Relaxed structures from a DFT study of Ru(Me-amd)2 adsorbed on Al-terminated RuAl(100)

They can include metastable forms and reference structures, such as a clean host or a free molecule. Learned potentials proposed many of the starting structures, and made any amorphous part.

A slab (Al72C8H18N4Ru55), relaxed in rev-vdW-DF2 with the first 72 atoms held:
157
Lattice="12.6974 0 0 0 12.6974 0 0 0 27.5" pbc="T T F"
Al 0 0 6
Al 4.233 0 6
Al 8.465 0 6
Al 2.116 2.116 6
Al 6.349 2.116 6
Al 10.581 2.116 6
Al 0 4.233 6
Al 4.233 4.233 6
Al 8.465 4.233 6
Al 2.116 6.349 6
Al 6.349 6.349 6
Al 10.581 6.349 6
Al 0 8.465 6
Al 4.233 8.465 6
Al 8.465 8.465 6
Al 2.116 10.581 6
Al 6.349 10.581 6
Al 10.581 10.581 6
Ru 2.116 0 7.496
Ru 6.349 0 7.496
Ru 10.581 0 7.496
Ru 0 2.116 7.496
Ru 4.233 2.116 7.496
Ru 8.465 2.116 7.496
Ru 2.116 4.233 7.496
Ru 6.349 4.233 7.496
Ru 10.581 4.233 7.496
Ru 0 6.349 7.496
Ru 4.233 6.349 7.496
Ru 8.465 6.349 7.496
Ru 2.116 8.465 7.496
Ru 6.349 8.465 7.496
Ru 10.581 8.465 7.496
Ru 0 10.581 7.496
Ru 4.233 10.581 7.496
Ru 8.465 10.581 7.496
Al 0 0 8.993
Al 4.233 0 8.993
Al 8.465 0 8.993
Al 2.116 2.116 8.993
Al 6.349 2.116 8.993
Al 10.581 2.116 8.993
Al 0 4.233 8.993
Al 4.233 4.233 8.993
Al 8.465 4.233 8.993
Al 2.116 6.349 8.993
Al 6.349 6.349 8.993
Al 10.581 6.349 8.993
Al 0 8.465 8.993
Al 4.233 8.465 8.993
Al 8.465 8.465 8.993
Al 2.116 10.581 8.993
Al 6.349 10.581 8.993
Al 10.581 10.581 8.993
Ru 2.116 0 10.489
Ru 6.349 0 10.489
Ru 10.581 0 10.489
Ru 0 2.116 10.489
Ru 4.233 2.116 10.489
Ru 8.465 2.116 10.489
Ru 2.116 4.233 10.489
Ru 6.349 4.233 10.489
Ru 10.581 4.233 10.489
Ru 0 6.349 10.489
Ru 4.233 6.349 10.489
Ru 8.465 6.349 10.489
Ru 2.116 8.465 10.489
Ru 6.349 8.465 10.489
Ru 10.581 8.465 10.489
Ru 0 10.581 10.489
Ru 4.233 10.581 10.489
Ru 8.465 10.581 10.489
Al 2.124 2.113 11.946
Al 4.235 4.235 11.949
Al 12.694 4.24 11.946
Al 6.346 6.346 11.949
Al 2.119 6.351 11.949
Al 4.23 8.462 11.949
Al 8.468 8.457 11.946
Al 6.341 10.584 11.946
Al 4.232 0 11.959
Al 8.481 0.014 11.98
Al 6.366 2.114 11.962
Al 10.567 2.1 11.98
Al 8.467 4.215 11.962
Al 10.581 6.349 11.959
Al 12.695 8.483 11.962
Al 2.099 10.583 11.961
Al 10.595 10.597 11.98
Al 12.682 12.684 11.98
Ru 2.098 0.003 13.532
Ru 4.235 2.12 13.522
Ru 12.693 2.112 13.47
Ru 2.123 4.24 13.513
Ru 6.346 4.235 13.517
Ru 10.585 4.214 13.532
Ru 4.233 6.349 13.538
Ru 8.461 6.346 13.522
Ru 0.004 6.351 13.522
Ru 2.119 8.463 13.517
Ru 6.342 8.458 13.513
Ru 10.578 8.483 13.532
Ru 4.23 10.578 13.522
Ru 8.469 10.585 13.47
Ru 6.367 12.694 13.532
Ru 10.581 0 13.572
Ru 8.502 2.08 13.597
Ru 12.661 10.618 13.597
Al 2.093 2.123 14.747
Al 0.007 4.209 14.747
Al 8.458 8.488 14.747
Al 6.372 10.574 14.747
Al 4.233 0 14.759
Al 6.362 2.116 14.754
Al 4.234 4.229 14.777
Al 8.466 4.22 14.754
Al 6.353 6.347 14.777
Al 10.581 6.349 14.759
Al 2.112 6.351 14.777
Al -0.001 8.478 14.754
Al 4.23 8.469 14.777
Al 2.103 10.582 14.754
Al 12.692 0.079 14.956
Al 10.66 2.111 14.956
Al 10.502 10.586 14.956
Al 8.47 12.618 14.956
Ru 10.581 0 16.809
N 12.686 0.422 16.923
N 11.004 2.105 16.923
N 10.159 10.593 16.923
N 8.476 12.275 16.923
H 7.359 1.341 17.127
H 9.241 3.224 17.126
H 11.913 9.46 17.126
H 1.12 11.365 17.126
C 7.606 0.449 17.724
C 11.909 1.327 17.677
C 10.132 2.976 17.725
C 11.027 9.72 17.726
C 9.254 11.37 17.677
C 0.861 12.252 17.726
H 1.801 0.073 17.983
H 10.644 3.922 17.974
H 10.507 8.78 17.984
H 6.659 12.635 17.973
H 8.098 0.796 18.648
H 9.784 2.483 18.647
H 11.383 10.214 18.644
H 0.367 11.896 18.644
H 0.499 2.558 18.864
H 8.028 10.077 18.864
C 12.394 1.808 19.018
C 8.774 10.883 19.018
H 0.109 0.995 19.622
H 11.598 2.282 19.598
H 9.588 10.477 19.624
H 8.294 11.678 19.596

A slab (Al72C8H18N4Ru55), relaxed in rev-vdW-DF2 with the first 72 atoms held:
157
Lattice="12.6974 0 0 0 12.6974 0 0 0 27.5" pbc="T T F"
Al 0 0 6
Al 4.233 0 6
Al 8.465 0 6
Al 2.116 2.116 6
Al 6.349 2.116 6
Al 10.581 2.116 6
Al 0 4.233 6
Al 4.233 4.233 6
Al 8.465 4.233 6
Al 2.116 6.349 6
Al 6.349 6.349 6
Al 10.581 6.349 6
Al 0 8.465 6
Al 4.233 8.465 6
Al 8.465 8.465 6
Al 2.116 10.581 6
Al 6.349 10.581 6
Al 10.581 10.581 6
Ru 2.116 0 7.496
Ru 6.349 0 7.496
Ru 10.581 0 7.496
Ru 0 2.116 7.496
Ru 4.233 2.116 7.496
Ru 8.465 2.116 7.496
Ru 2.116 4.233 7.496
Ru 6.349 4.233 7.496
Ru 10.581 4.233 7.496
Ru 0 6.349 7.496
Ru 4.233 6.349 7.496
Ru 8.465 6.349 7.496
Ru 2.116 8.465 7.496
Ru 6.349 8.465 7.496
Ru 10.581 8.465 7.496
Ru 0 10.581 7.496
Ru 4.233 10.581 7.496
Ru 8.465 10.581 7.496
Al 0 0 8.993
Al 4.233 0 8.993
Al 8.465 0 8.993
Al 2.116 2.116 8.993
Al 6.349 2.116 8.993
Al 10.581 2.116 8.993
Al 0 4.233 8.993
Al 4.233 4.233 8.993
Al 8.465 4.233 8.993
Al 2.116 6.349 8.993
Al 6.349 6.349 8.993
Al 10.581 6.349 8.993
Al 0 8.465 8.993
Al 4.233 8.465 8.993
Al 8.465 8.465 8.993
Al 2.116 10.581 8.993
Al 6.349 10.581 8.993
Al 10.581 10.581 8.993
Ru 2.116 0 10.489
Ru 6.349 0 10.489
Ru 10.581 0 10.489
Ru 0 2.116 10.489
Ru 4.233 2.116 10.489
Ru 8.465 2.116 10.489
Ru 2.116 4.233 10.489
Ru 6.349 4.233 10.489
Ru 10.581 4.233 10.489
Ru 0 6.349 10.489
Ru 4.233 6.349 10.489
Ru 8.465 6.349 10.489
Ru 2.116 8.465 10.489
Ru 6.349 8.465 10.489
Ru 10.581 8.465 10.489
Ru 0 10.581 10.489
Ru 4.233 10.581 10.489
Ru 8.465 10.581 10.489
Al 8.463 8.465 11.946
Al 6.35 10.58 11.948
Al 0.006 0.025 11.979
Al 4.228 0 11.952
Al 8.463 0.006 11.953
Al 2.102 2.106 11.98
Al 6.359 2.112 11.958
Al 10.6 2.118 11.978
Al 4.228 4.234 11.95
Al 8.469 4.229 11.953
Al 12.685 4.227 11.972
Al 2.121 6.342 11.969
Al 6.338 6.349 11.952
Al 10.582 6.337 11.953
Al 0.008 8.484 11.959
Al 4.227 8.46 11.955
Al 2.113 10.568 11.961
Al 10.586 10.584 11.951
Ru 2.097 0.004 13.531
Ru 10.597 0.012 13.5
Ru 0.002 2.137 13.547
Ru 4.227 2.11 13.515
Ru 8.501 2.114 13.546
Ru 2.087 4.213 13.497
Ru 6.352 4.23 13.511
Ru 10.583 4.199 13.545
Ru 4.207 6.345 13.539
Ru 0.021 6.368 13.498
Ru 8.456 6.353 13.518
Ru 6.35 8.463 13.526
Ru 10.577 8.473 13.511
Ru 0 10.611 13.54
Ru 4.238 10.58 13.51
Ru 8.463 10.578 13.516
Ru 6.349 12.691 13.526
Ru 2.118 8.423 13.565
Al 4.21 4.218 14.732
Al 10.592 6.345 14.719
Al 2.12 10.57 14.744
Al 4.213 0 14.764
Al 6.359 2.115 14.756
Al 8.473 4.235 14.765
Al 6.331 6.34 14.763
Al 4.236 8.468 14.767
Al 8.469 8.464 14.771
Al 12.691 8.473 14.772
Al 6.348 10.58 14.775
Al 10.582 10.608 14.76
Al 8.489 12.691 14.753
Al 12.679 0.051 14.94
Al 12.674 4.342 14.897
Al 2.157 2.116 14.959
Al 10.634 2.076 15.012
Al 2.095 6.271 14.965
Ru 0.333 2.479 16.537
N 12.669 0.357 16.856
N 10.612 1.635 16.918
N 0.151 4.606 16.869
N 2.172 5.809 16.907
H 1.702 11.879 16.988
H 8.649 2.318 17.092
H 10.762 4.543 17.063
H 3.935 6.929 17.078
C 1.313 4.999 17.517
C 11.763 1.187 17.575
C 11.63 4.92 17.625
H 11.522 6.018 17.742
C 3.367 6.193 17.663
C 0.949 12.311 17.665
C 9.486 2.05 17.753
H 4.04 5.336 17.85
H 0.462 11.484 18.212
H 1.499 0.252 18.374
H 9.139 1.232 18.411
H 9.7 2.927 18.392
H 11.61 4.463 18.63
H 3.106 6.646 18.633
C 1.507 4.613 18.965
C 11.723 1.076 19.083
H 2.524 4.235 19.136
H 0.803 3.821 19.248
H 11.143 0.188 19.4
H 0.027 0.989 19.514
H 11.245 1.958 19.526
H 1.361 5.475 19.642
